Relaxed structures from a DFT study of a Si dangling bond (backed by one Ge, one O and one Si) near the interface of HfO2/SiO2 on Si0.75Ge0.25(001) strained to Si

They can include metastable forms and reference structures, such as a clean host or a free molecule. Learned potentials proposed many of the starting structures, and made any amorphous part.

A reaction's end (ClGe22H5Hf33O131Si100), relaxed in r2SCAN:
292
Lattice="10.8885 0 0 0 10.8885 0 1.0626 -0.3853 38.1647" pbc="T T T"
O 2.854 2.765 0.074
O 8.324 8.135 0.123
Si 4.058 3.865 0.22
Si 9.487 9.274 0.199
Si 1.605 1.75 0.323
Si 2.01 7.059 0.291
Si 4.084 9.388 0.273
Si 7.216 6.982 0.399
Si 7.513 1.803 0.483
Si 9.155 3.57 0.48
Ge 2.841 0.056 1.532
Si 0.257 8.14 1.494
Si 8.526 0.052 1.631
Si 5.689 2.776 1.603
Si 3.081 5.507 1.635
Ge 5.601 8.181 1.626
Ge 8.316 5.39 1.725
Ge 0.079 2.753 1.76
Si 4.308 1.374 2.929
Ge 1.571 4.207 2.99
Si 9.822 6.788 2.953
Si 1.536 9.521 2.962
Ge 7.034 9.612 2.964
Si 6.93 4.092 3.126
Si 4.35 6.805 3.105
Si 9.78 1.292 3.171
Ge 2.946 2.732 4.349
Ge 8.418 8.157 4.339
Si 5.627 0.04 4.364
Si 8.358 2.714 4.419
Si 0.215 5.504 4.424
Si 2.927 8.198 4.362
Si 5.666 5.47 4.507
Si 0.275 10.84 4.461
Si 6.989 1.367 5.743
Si 1.581 6.847 5.742
Si 1.606 1.362 5.796
Si 4.274 4.101 5.775
Si 9.75 4.093 5.771
Si 7.059 6.828 5.816
Si 4.302 9.546 5.759
Si 9.759 9.514 5.765
Ge 8.374 0.004 7.119
Si 0.226 2.728 7.147
Ge 5.622 2.71 7.137
Ge 2.922 5.478 7.149
Si 2.983 0.036 7.16
Si 8.427 5.469 7.164
Ge 11.085 8.136 7.158
Si 5.675 8.193 7.155
Si 9.756 1.363 8.514
Si 1.563 4.096 8.534
Ge 7.013 4.112 8.525
Si 4.33 6.817 8.531
Ge 1.591 9.548 8.528
Si 7.03 9.54 8.544
Si 4.307 1.364 8.586
Si 9.744 6.793 8.595
Si 5.713 0.02 9.926
Si 11.058 -0.018 9.888
Ge 8.371 2.691 9.934
Si 2.956 2.786 9.9
Si 11.121 5.434 9.938
Si 5.644 5.463 9.922
Si 8.384 8.195 9.926
Ge 2.982 8.166 9.956
Si 1.566 1.364 11.121
Si 6.993 6.843 11.244
Si 4.325 4.113 11.345
Si 9.723 4.098 11.265
Si 1.587 6.784 11.326
Si 4.399 9.555 11.287
Si 7.023 1.334 11.391
Si 9.725 9.542 11.35
Ge 2.993 0.105 12.511
Ge 11.032 2.593 12.526
Ge 8.351 5.499 12.626
Si 5.682 2.736 12.743
Si 2.998 5.514 12.718
Ge 5.697 8.166 12.744
Si 11.129 8.169 12.672
Si 8.364 -0.026 12.804
Ge 1.582 3.976 13.824
Si 1.694 9.568 13.866
Si 9.738 6.848 14.045
Si 4.323 1.343 14.082
Si 9.761 1.309 14.13
Si 7.022 4.142 14.085
Si 4.263 6.899 14.212
Ge 7.065 9.5 14.331
Si 10.923 5.158 15.087
Si 0.578 0.129 15.277
Si 2.648 2.463 15.257
Si 8.684 3.025 15.324
Si 3.322 8.784 15.373
Si 5.108 10.426 15.388
Si 5.883 5.738 15.454
Si 8.279 7.824 15.64
O 1.625 1.288 15.759
O 9.847 4.123 15.804
O 7.095 6.738 15.926
Cl 1.388 6.165 16.315
O 7.863 2.459 16.604
O 3.008 3.282 16.608
O 11.239 10.08 16.62
H 5.358 -0.035 16.795
O 5.18 5.309 16.86
O 2.63 8.727 16.897
O 8.943 8.113 17.124
H 9.837 0.304 17.563
O 9.941 1.255 17.667
Si 1.339 9.336 17.689
Si 2.522 3.405 18.145
Si 7.764 2.731 18.194
O 10.012 5.931 18.165
O 6.326 3.484 18.347
O 0.96 3.891 18.264
Si 5.24 4.668 18.334
H 10.534 1.341 18.425
Si 9.815 7.521 18.375
O 11.26 8.26 18.427
O 9.087 3.561 18.683
O 2.689 1.949 18.816
O 3.705 4.331 18.789
Si 10.422 4.499 18.819
O 1.925 10.32 18.832
O 7.448 1.423 19.072
O 5.859 5.663 19.467
Si 2.073 0.778 19.718
O 9.018 7.77 19.798
O 11.444 1.293 20.082
O 6.66 10.049 20.143
Si 7.518 0.533 20.399
O 10.678 4.747 20.388
O 9.12 0.261 20.611
Si 6.347 5.216 20.955
O 2.914 0.554 21.066
Si 10.368 1.039 21.249
O 7.794 4.564 21.238
Si 9.184 8.005 21.398
Hf 5.977 8.798 21.479
O 5.254 4.17 21.584
O 6.354 6.675 21.69
O 7.056 1.209 21.788
O 3.218 5.759 21.834
O 10.346 8.972 21.773
Hf 9.678 4.472 21.997
O 10.006 2.425 22.078
O 4.122 8.234 22.059
O 9.306 6.591 22.247
O 7.838 8.577 22.221
O 2.831 3.139 22.334
O 1.523 7.7 22.326
Si 3.864 4.367 22.352
O 11.034 0.291 22.519
Si 2.987 7.186 22.541
O 5.371 10.282 22.738
Hf 3.13 1.034 22.977
O 11.267 4.815 23.309
Hf 0.674 9.238 23.306
Hf 7.562 6.638 23.496
O 2.565 9.954 23.469
Hf 6.561 0.855 23.684
O 4.889 1.965 23.745
O 1.57 1.819 23.912
O 3.822 4.601 24.012
O 6.449 5.008 23.981
Hf 10.415 1.546 24.142
O 8.837 4.869 24.114
O 8.388 1.985 24.165
O 3.326 7.206 24.216
O 5.862 7.617 24.211
Hf 1.826 3.835 24.337
Hf 4.424 9.192 24.288
O 11.442 7.83 24.835
Hf 10.411 6.034 24.896
O 10.615 10.603 24.905
O 8.713 7.454 24.951
O 6.206 10.153 25.046
Hf 5.021 5.923 25.146
O 3.7 0.346 25.216
Hf 7.481 3.608 25.175
O 10.979 3.084 25.429
O 1.363 5.484 25.629
O 6.564 1.673 25.704
Hf 4.527 2.202 25.886
O 2.701 3.014 26.063
O 5.57 4.013 26.094
Hf 2.141 7.318 26.174
O 3.701 8.777 26.192
O 6.685 6.269 26.485
O 3.744 6.023 26.672
O 8.585 9.767 26.684
O 9.772 5.992 26.771
Hf 6.801 -0.245 26.912
Hf 8.281 7.585 26.944
O 1.439 0.775 27.009
O 1.267 9.12 27.033
Hf 10.504 10.415 26.957
O 7.981 3.755 27.066
Hf 3.004 10.475 27.066
O 9.908 1.45 27.188
Hf 0.927 2.715 27.321
O 4.677 0.887 27.512
O 6.476 8.814 27.712
Hf 6.496 4.913 28.053
O 1.932 6.903 28.235
O 9.96 7.945 28.179
O 7.253 1.13 28.347
O 10.375 3.911 28.362
Hf 8.862 2.491 28.535
O 2.227 3.791 28.481
O 4.891 3.664 28.614
Hf 3.366 5.471 28.654
O 8.008 6.17 28.71
Hf 9.94 5.852 28.91
O 5.211 6.385 29.008
O 2.757 9.72 29.026
O 10.604 10.332 29.038
Hf 0.82 8.509 29.139
Hf 5.586 1.876 29.362
O 0.913 1.865 29.506
Hf 5.754 8.325 29.546
O 7.287 3.465 29.561
O 5.399 10.48 29.818
O 3.717 1.502 30.053
O 11.054 6.933 30.273
O 9.266 1.877 30.43
Hf 2.347 2.965 30.358
O 2.895 5.108 30.541
O 7.372 8.201 30.522
Hf 10.889 0.488 30.745
Hf 3.596 10.358 30.678
O 9.525 4.662 30.893
O 4.39 8.464 31.044
O 0.908 9.357 31.046
O 5.84 2.499 31.394
Hf 7.918 3.238 31.551
O 1.937 0.851 31.758
O 1.043 3.682 31.809
Si 10.564 4.498 32.111
Si 7.699 8.4 32.092
O 3.49 3.373 32.229
O 7.061 4.924 32.223
Hf 11.152 7.862 32.299
O 9.869 0.089 32.434
O 2.38 7.206 32.416
O 9.159 7.839 32.361
O 7.449 9.948 32.462
Hf 2.5 5.177 32.616
Si 4.822 2.595 32.669
O 7.793 1.7 32.785
O 11.221 5.807 32.779
O 6.486 7.586 32.907
O 3.202 9.831 32.856
O 4.253 1.11 33.039
Si 8.395 0.24 33.075
Si 2.739 0.469 33.146
O 4.712 5.936 33.093
Hf 4.042 7.944 33.115
O 9.742 3.578 33.207
Si 6.362 5.932 33.239
O 5.434 3.314 34
O 11.19 8.716 34.088
O 1.915 0.774 34.463
O 2.427 5.179 34.577
O 8.25 0.053 34.698
O 7.176 5.833 34.651
Si 9.967 3.425 34.869
O 3.405 7.594 34.972
O 11.496 2.878 35.203
O 8.777 2.496 35.41
O 9.628 4.905 35.41
O 9.251 7.462 35.391
O 3.478 2.539 35.475
Si 5.106 2.791 35.527
Si 10.751 8.129 35.518
Si 1.946 1.958 35.581
Si 8.48 6.052 35.607
Si 2.429 6.431 35.598
Si 7.794 1.228 35.709
O 6.182 1.556 35.662
O 11.81 6.963 35.879
O 5.445 3.787 36.776
O 10.815 9.205 36.765
O 1.855 1.267 37.043
O 2.841 5.855 37.065
O 7.869 5.976 37.11
O 8.12 0.76 37.211
H 5.801 9.572 37.23
H 10.717 3.621 37.327
O 4.033 7.903 37.963

A reaction's end (ClGe22H5Hf33O131Si100), relaxed in r2SCAN:
292
Lattice="10.8885 0 0 0 10.8885 0 1.0626 -0.3853 38.1647" pbc="T T T"
O 2.847 2.776 0.076
O 8.318 8.143 0.122
Si 4.053 3.874 0.216
Si 9.48 9.282 0.194
Si 1.6 1.757 0.327
Si 2.006 7.072 0.295
Si 4.079 9.4 0.269
Si 7.21 6.99 0.398
Si 7.51 1.812 0.486
Si 9.152 3.582 0.478
Ge 2.839 0.068 1.533
Si 0.253 8.155 1.492
Si 8.527 0.064 1.631
Si 5.686 2.79 1.601
Si 3.082 5.52 1.633
Ge 5.597 8.195 1.622
Ge 8.314 5.401 1.725
Ge 0.076 2.769 1.759
Si 4.305 1.389 2.927
Si 9.819 6.804 2.95
Ge 1.569 4.225 2.987
Si 1.531 9.536 2.961
Ge 7.03 9.627 2.96
Si 6.927 4.106 3.126
Si 4.348 6.821 3.102
Si 9.779 1.307 3.168
Ge 2.945 2.752 4.345
Ge 8.416 8.175 4.335
Si 5.626 0.058 4.361
Si 8.359 2.729 4.417
Si 0.215 5.524 4.42
Si 2.925 8.215 4.359
Si 0.274 -0.029 4.46
Si 5.665 5.489 4.504
Si 6.99 1.383 5.74
Si 1.579 6.869 5.741
Si 1.604 1.385 5.791
Si 4.272 4.121 5.771
Si 9.75 4.114 5.765
Si 7.057 6.848 5.812
Si 9.755 9.535 5.761
Si 4.3 9.566 5.754
Ge 8.371 0.02 7.122
Ge 5.628 2.735 7.128
Si 0.227 2.753 7.143
Ge 2.92 5.5 7.146
Si 2.984 0.061 7.152
Si 8.428 5.492 7.156
Si 5.673 8.214 7.151
Ge 11.085 8.164 7.154
Si 9.753 1.391 8.504
Si 1.561 4.123 8.535
Ge 7.016 4.139 8.521
Si 4.33 6.84 8.525
Ge 1.588 9.581 8.522
Si 7.024 9.554 8.549
Si 4.314 1.389 8.571
Si 9.741 6.818 8.585
Si 5.708 0.048 9.922
Si 11.056 0.021 9.88
Ge 8.374 2.718 9.928
Si 2.975 2.815 9.884
Si 5.647 5.489 9.919
Si 11.115 5.469 9.934
Ge 2.983 8.196 9.941
Si 8.378 8.204 9.929
Si 1.582 1.405 11.099
Si 4.336 4.138 11.343
Si 9.717 4.132 11.261
Si 1.585 6.826 11.312
Si 6.992 6.848 11.266
Si 4.392 9.582 11.279
Si 9.718 9.572 11.327
Si 7.02 1.365 11.383
Ge 2.975 0.126 12.5
Ge 11.083 2.669 12.497
Ge 8.333 5.486 12.664
Si 3.003 5.553 12.69
Ge 5.699 8.207 12.741
Si 11.117 8.211 12.652
Si 8.36 0 12.78
Si 5.686 2.755 12.755
Ge 1.588 4.069 13.841
Si 1.665 9.61 13.869
Si 9.809 1.344 14.029
Si 9.738 6.883 14.013
Si 4.309 1.354 14.066
Si 7.011 4.119 14.167
Si 4.253 6.931 14.187
Ge 7.063 9.544 14.336
Si 10.951 5.269 15.131
Si 2.655 2.522 15.216
Si 0.566 0.196 15.286
Si 8.784 3.002 15.291
Si 5.865 5.787 15.446
Si 3.275 8.792 15.356
Si 5.077 10.435 15.383
Si 8.289 7.852 15.609
O 1.592 1.393 15.741
O 9.877 4.163 15.762
O 7.101 6.769 15.871
O 0.924 6.178 16.192
O 8.311 2.183 16.636
O 3.06 3.355 16.556
O 11.186 10.272 16.692
H 5.321 -0.007 16.788
H 1.483 5.744 16.843
O 2.505 8.73 16.831
O 5.148 5.467 16.88
O 8.938 8.088 17.106
Si 1.284 9.407 17.674
O 6.516 3.532 17.855
Si 7.924 2.766 18.091
Si 2.646 3.396 18.118
Si 5.383 4.634 18.235
O 10.062 5.941 18.231
O 1.136 4.052 18.253
Si 9.823 7.533 18.36
O 11.246 8.295 18.394
O 9.268 3.513 18.626
O 2.747 1.916 18.723
O 3.897 4.216 18.77
Si 10.545 4.521 18.843
O 1.924 10.326 18.841
O 7.5 1.605 19.126
Cl 4.887 8.319 19.142
H 6.566 10.098 19.158
O 6.091 5.403 19.46
Si 2.119 0.796 19.69
O 9.025 7.812 19.773
O 0.661 1.414 20.092
O 6.836 10.205 20.081
Si 7.677 0.724 20.445
O 10.741 4.696 20.422
O 9.241 0.384 20.6
O 2.983 0.564 21.026
Si 6.359 5.085 21.015
Si 10.511 1.115 21.263
Hf 5.797 8.643 21.32
O 7.803 4.462 21.36
Si 9.109 8.007 21.383
O 5.217 4.072 21.598
O 6.255 6.567 21.7
O 7.107 1.246 21.822
O 3.199 5.709 21.862
O 10.215 8.993 21.884
Hf 9.719 4.487 22.041
O 10.088 2.443 22.149
O 7.695 8.524 22.079
O 9.25 6.58 22.207
O 4.1 8.166 22.239
O 2.773 3.101 22.34
O 1.485 7.669 22.326
Si 3.832 4.303 22.37
O 11.152 0.297 22.499
Si 2.922 7.107 22.609
O 5.351 10.236 22.664
Hf 3.098 0.986 22.966
O 11.289 4.848 23.346
Hf 0.648 9.213 23.326
Hf 7.519 6.607 23.486
O 2.547 9.919 23.474
Hf 6.523 0.786 23.678
O 4.861 1.91 23.723
O 1.583 1.794 23.982
O 3.814 4.525 24.031
O 6.446 4.962 23.995
O 8.841 4.84 24.119
Hf 10.421 1.517 24.166
O 8.388 1.926 24.181
O 3.262 7.106 24.269
O 5.836 7.541 24.261
Hf 4.429 9.136 24.255
Hf 1.809 3.805 24.381
Hf 10.39 6.009 24.937
O 8.676 7.414 24.95
O 11.425 7.793 24.854
O 10.599 10.555 24.893
O 6.195 10.089 25.02
O 3.693 0.31 25.219
Hf 7.482 3.554 25.171
Hf 5.004 5.859 25.175
O 10.952 3.06 25.445
O 6.535 1.613 25.681
O 1.328 5.442 25.697
Hf 4.5 2.161 25.873
O 2.687 2.992 26.105
O 5.566 3.956 26.102
Hf 2.131 7.28 26.196
O 3.68 8.743 26.175
O 6.663 6.225 26.512
O 3.733 5.976 26.701
O 8.564 9.733 26.68
O 9.723 5.957 26.796
Hf 6.78 10.608 26.898
O 1.417 0.739 27.002
Hf 8.251 7.55 26.953
O 1.249 9.084 27.04
Hf 10.486 10.375 26.96
O 7.963 3.707 27.066
Hf 2.987 10.437 27.055
O 9.89 1.41 27.184
Hf 0.914 2.681 27.348
O 4.657 0.86 27.512
O 6.451 8.785 27.713
Hf 6.481 4.872 28.069
O 9.94 7.914 28.183
O 7.23 1.089 28.337
O 1.936 6.886 28.265
O 10.349 3.875 28.373
Hf 8.843 2.447 28.534
O 2.2 3.77 28.51
O 4.871 3.639 28.635
Hf 3.357 5.441 28.682
O 7.982 6.138 28.736
Hf 9.912 5.817 28.928
O 5.202 6.354 29.03
O 2.739 9.697 29.026
O 10.584 10.304 29.039
Hf 11.691 8.477 29.144
Hf 5.565 1.838 29.363
O 0.899 1.831 29.508
O 7.272 3.423 29.564
Hf 5.739 8.298 29.552
O 5.38 10.456 29.825
O 3.699 1.474 30.061
O 11.032 6.904 30.281
O 9.248 1.841 30.433
Hf 2.329 2.934 30.378
O 7.361 8.193 30.525
O 2.885 5.074 30.568
Hf 10.87 0.457 30.749
Hf 3.573 10.33 30.679
O 9.508 4.632 30.902
O 4.371 8.437 31.046
O 0.891 9.329 31.049
O 5.822 2.468 31.398
Hf 7.898 3.206 31.555
O 1.919 0.827 31.765
O 1.022 3.651 31.823
Si 10.545 4.47 32.121
Si 7.685 8.376 32.097
O 3.469 3.338 32.249
O 7.043 4.894 32.227
Hf 11.137 7.834 32.303
O 9.854 0.062 32.441
O 2.363 7.175 32.423
O 9.143 7.81 32.366
O 7.434 9.92 32.483
Hf 2.483 5.147 32.633
Si 4.807 2.562 32.676
O 7.777 1.673 32.793
O 11.204 5.779 32.789
O 6.469 7.557 32.902
O 3.179 9.803 32.858
O 4.24 1.077 33.046
Si 8.381 0.215 33.088
O 4.697 5.909 33.106
Hf 4.026 7.917 33.116
Si 2.724 0.442 33.151
O 9.721 3.555 33.217
Si 6.347 5.905 33.243
O 5.426 3.286 34.001
O 11.179 8.698 34.087
O 1.904 0.755 34.47
O 2.411 5.164 34.595
O 8.24 0.037 34.712
O 7.167 5.814 34.653
Si 9.953 3.409 34.878
O 3.391 7.582 34.975
O 11.483 2.86 35.207
O 8.761 2.484 35.422
O 9.617 4.892 35.415
O 9.24 7.451 35.392
O 3.467 2.525 35.478
Si 5.095 2.776 35.53
Si 10.739 8.12 35.519
Si 1.935 1.944 35.584
Si 8.47 6.041 35.609
Si 2.415 6.423 35.607
Si 7.782 1.214 35.719
O 6.169 1.54 35.676
O 11.797 6.956 35.889
O 5.436 3.783 36.77
O 10.803 9.206 36.759
O 1.847 1.261 37.05
O 2.834 5.858 37.076
O 7.86 5.974 37.113
O 8.111 0.752 37.223
H 5.793 9.586 37.226
H 10.716 3.635 37.327
O 4.028 7.915 37.96

A reaction's end (ClGe22H3Hf33O130Si100), relaxed in r2SCAN:
289
Lattice="10.8885 0 0 0 10.8885 0 1.0626 -0.3853 38.1647" pbc="T T T"
O 2.843 2.759 0.08
O 8.312 8.129 0.13
Si 4.048 3.858 0.225
Si 9.475 9.266 0.203
Si 1.593 1.743 0.326
Si 1.997 7.052 0.294
Si 4.07 9.382 0.278
Si 7.204 6.975 0.403
Si 7.501 1.797 0.487
Si 9.142 3.565 0.485
Ge 2.826 0.05 1.538
Si 0.243 8.132 1.499
Si 8.513 0.045 1.635
Si 5.676 2.768 1.608
Si 3.069 5.5 1.638
Ge 5.587 8.174 1.629
Ge 8.302 5.382 1.731
Ge 0.065 2.746 1.763
Si 4.293 1.367 2.934
Ge 1.556 4.201 2.992
Si 9.808 6.781 2.958
Si 1.52 9.514 2.968
Ge 7.019 9.606 2.966
Si 6.916 4.084 3.133
Si 4.335 6.799 3.108
Si 9.765 1.285 3.173
Ge 8.401 8.15 4.343
Si 5.612 0.032 4.368
Ge 2.93 2.727 4.352
Si 8.345 2.705 4.425
Si 0.2 5.496 4.427
Si 2.911 8.191 4.367
Si 5.649 5.464 4.512
Si 0.257 10.834 4.467
Si 6.974 1.357 5.748
Si 1.565 6.839 5.747
Si 1.589 1.357 5.799
Si 4.256 4.095 5.78
Si 9.735 4.086 5.775
Si 7.041 6.822 5.82
Si 4.286 9.54 5.764
Si 9.74 9.508 5.77
Ge 8.353 -0.01 7.131
Ge 5.608 2.704 7.137
Si 2.966 0.032 7.161
Si 0.209 2.722 7.154
Ge 2.903 5.47 7.155
Si 8.41 5.462 7.165
Ge 11.067 8.129 7.16
Si 5.657 8.186 7.161
Si 9.736 1.356 8.516
Si 1.543 4.092 8.546
Ge 6.997 4.107 8.528
Si 4.313 6.809 8.536
Ge 1.572 9.544 8.526
Si 4.293 1.36 8.584
Si 9.723 6.787 8.596
Si 7.007 9.526 8.561
Si 5.686 0.016 9.935
Si 11.037 -0.025 9.887
Ge 8.352 2.683 9.937
Si 2.949 2.782 9.901
Si 11.095 5.434 9.946
Si 5.629 5.456 9.928
Si 8.361 8.172 9.942
Ge 2.962 8.163 9.952
Si 1.558 1.355 11.106
Si 9.697 4.093 11.271
Si 1.564 6.79 11.324
Si 6.973 6.816 11.274
Si 4.371 9.547 11.293
Si 9.702 9.533 11.348
Si 7 1.331 11.395
Si 4.316 4.109 11.354
Ge 2.952 0.087 12.517
Ge 11.041 2.6 12.501
Si 2.985 5.526 12.705
Ge 8.314 5.453 12.672
Si 11.101 8.167 12.679
Si 8.338 -0.037 12.796
Si 5.665 2.725 12.763
Ge 5.677 8.168 12.751
Ge 1.577 3.991 13.807
Si 1.642 9.576 13.895
Si 9.713 6.838 14.044
Si 4.291 1.324 14.074
Si 9.764 1.307 14.071
Si 6.985 4.096 14.171
Si 4.227 6.915 14.208
Ge 7.044 9.502 14.342
Si 10.921 5.163 15.079
Si 2.637 2.479 15.238
Si 0.535 0.158 15.311
Si 8.727 2.972 15.331
Si 3.274 8.8 15.383
Si 5.08 10.423 15.396
Si 5.833 5.754 15.457
Si 8.258 7.813 15.636
O 1.566 1.353 15.744
O 9.862 4.107 15.791
O 7.064 6.736 15.901
Cl 1.379 6.17 16.308
O 3.044 3.284 16.584
O 8.195 2.208 16.674
O 11.172 10.247 16.728
H 5.329 -0.023 16.798
O 5.107 5.404 16.876
O 2.541 8.784 16.884
O 8.917 8.056 17.123
Si 1.27 9.392 17.717
O 6.464 3.545 18.045
Si 2.583 3.363 18.134
Si 7.851 2.716 18.173
O 10.025 5.896 18.19
O 1.047 3.913 18.279
Si 5.303 4.646 18.281
Si 9.799 7.49 18.375
O 11.223 8.259 18.403
O 9.211 3.465 18.681
O 2.704 1.886 18.759
O 3.813 4.216 18.793
Si 10.496 4.475 18.838
O 1.904 10.281 18.907
O 7.434 1.496 19.124
O 5.939 5.567 19.454
Si 2.058 0.779 19.723
O 9.004 7.742 19.799
O 0.571 1.338 20.09
O 6.668 10.071 20.15
Si 7.53 0.55 20.418
O 10.723 4.731 20.407
O 9.131 0.277 20.596
Si 6.374 5.189 20.971
O 2.927 0.582 21.066
Si 10.382 1.053 21.234
O 7.818 4.534 21.25
Si 9.189 7.994 21.394
Hf 5.989 8.803 21.477
O 5.269 4.158 21.602
O 6.369 6.663 21.672
O 7.074 1.211 21.813
O 3.24 5.76 21.831
O 10.353 8.961 21.759
Hf 9.703 4.468 22.008
O 10.01 2.424 22.091
O 4.137 8.235 22.053
O 9.313 6.584 22.249
O 7.845 8.571 22.221
O 2.837 3.146 22.344
O 1.537 7.7 22.318
Si 3.876 4.368 22.361
O 11.031 0.287 22.51
Si 3.001 7.188 22.537
O 5.385 10.279 22.742
Hf 3.137 1.038 22.974
O 11.282 4.822 23.319
Hf 0.681 9.237 23.294
Hf 7.57 6.639 23.497
O 2.573 9.955 23.463
Hf 6.569 0.852 23.702
O 4.896 1.964 23.754
O 1.574 1.816 23.91
O 3.828 4.605 24.018
O 6.458 5.01 23.983
Hf 10.42 1.54 24.135
O 8.848 4.866 24.119
O 8.394 1.981 24.179
O 3.334 7.209 24.213
O 5.869 7.616 24.206
Hf 1.834 3.831 24.343
Hf 4.428 9.193 24.289
O 11.451 7.828 24.827
Hf 10.418 6.034 24.902
O 10.622 10.597 24.902
O 8.717 7.452 24.954
Hf 5.029 5.925 25.149
O 6.209 10.148 25.056
O 3.705 0.342 25.222
Hf 7.49 3.607 25.178
O 10.985 3.079 25.428
O 1.368 5.482 25.638
O 6.568 1.67 25.717
Hf 4.533 2.2 25.894
O 2.706 3.011 26.067
O 5.577 4.013 26.094
Hf 2.146 7.317 26.174
O 3.706 8.774 26.193
O 6.689 6.268 26.489
O 3.75 6.023 26.673
O 8.589 9.765 26.689
O 9.775 5.991 26.776
Hf 6.805 -0.25 26.922
Hf 8.285 7.583 26.95
O 1.442 0.772 27.011
O 1.269 9.116 27.033
Hf 10.508 10.414 26.955
O 7.985 3.753 27.071
Hf 3.008 10.472 27.068
O 9.911 1.447 27.193
Hf 0.927 2.711 27.322
O 4.681 0.881 27.518
O 6.481 8.809 27.72
Hf 6.497 4.909 28.055
O 1.935 6.901 28.236
O 9.961 7.941 28.185
O 7.256 1.125 28.357
O 10.378 3.907 28.366
Hf 8.865 2.488 28.539
O 2.229 3.786 28.483
O 4.894 3.656 28.611
Hf 3.365 5.467 28.654
O 8.009 6.167 28.714
Hf 9.941 5.848 28.915
O 5.212 6.379 29.012
O 2.758 9.716 29.029
O 10.608 10.329 29.038
Hf 0.822 8.505 29.141
Hf 5.588 1.872 29.367
O 0.913 1.86 29.508
O 7.287 3.462 29.565
Hf 5.753 8.318 29.551
O 5.399 10.474 29.823
O 3.718 1.498 30.057
O 11.057 6.929 30.277
O 9.267 1.874 30.435
Hf 2.347 2.961 30.36
O 2.896 5.103 30.542
O 7.37 8.193 30.527
Hf 10.889 0.483 30.747
Hf 3.596 10.353 30.681
O 9.524 4.659 30.897
O 4.389 8.458 31.048
O 0.907 9.353 31.049
O 5.839 2.496 31.398
Hf 7.917 3.234 31.555
O 1.936 0.846 31.761
O 1.041 3.679 31.81
Si 10.562 4.494 32.114
Si 7.697 8.394 32.097
O 3.488 3.369 32.232
O 7.059 4.92 32.227
Hf 11.15 7.858 32.301
O 9.868 0.083 32.436
O 2.378 7.202 32.42
O 9.157 7.833 32.365
O 7.447 9.942 32.465
Hf 2.499 5.173 32.617
Si 4.819 2.591 32.673
O 7.792 1.695 32.788
O 11.219 5.803 32.783
O 6.484 7.581 32.912
O 3.201 9.826 32.86
O 4.251 1.106 33.043
Si 8.393 0.235 33.077
Si 2.737 0.465 33.148
O 4.709 5.931 33.096
Hf 4.039 7.939 33.119
O 9.74 3.574 33.211
Si 6.358 5.927 33.243
O 5.429 3.312 34.004
O 11.185 8.711 34.092
O 1.911 0.769 34.465
O 2.424 5.174 34.579
O 8.247 0.048 34.701
O 7.17 5.826 34.656
Si 9.963 3.42 34.872
O 3.401 7.588 34.976
O 11.492 2.873 35.207
O 8.773 2.491 35.413
O 9.623 4.899 35.414
O 9.245 7.455 35.396
O 3.473 2.533 35.481
Si 5.101 2.786 35.53
Si 10.745 8.123 35.521
Si 1.941 1.952 35.583
Si 8.475 6.046 35.611
Si 2.424 6.425 35.599
Si 7.79 1.223 35.71
O 6.177 1.551 35.663
O 11.805 6.957 35.882
O 5.437 3.779 36.782
O 10.806 9.197 36.771
O 1.847 1.261 37.045
O 2.833 5.848 37.068
O 7.862 5.968 37.113
O 8.112 0.755 37.213
H 5.786 9.569 37.236
H 10.704 3.617 37.333
O 4.018 7.899 37.968
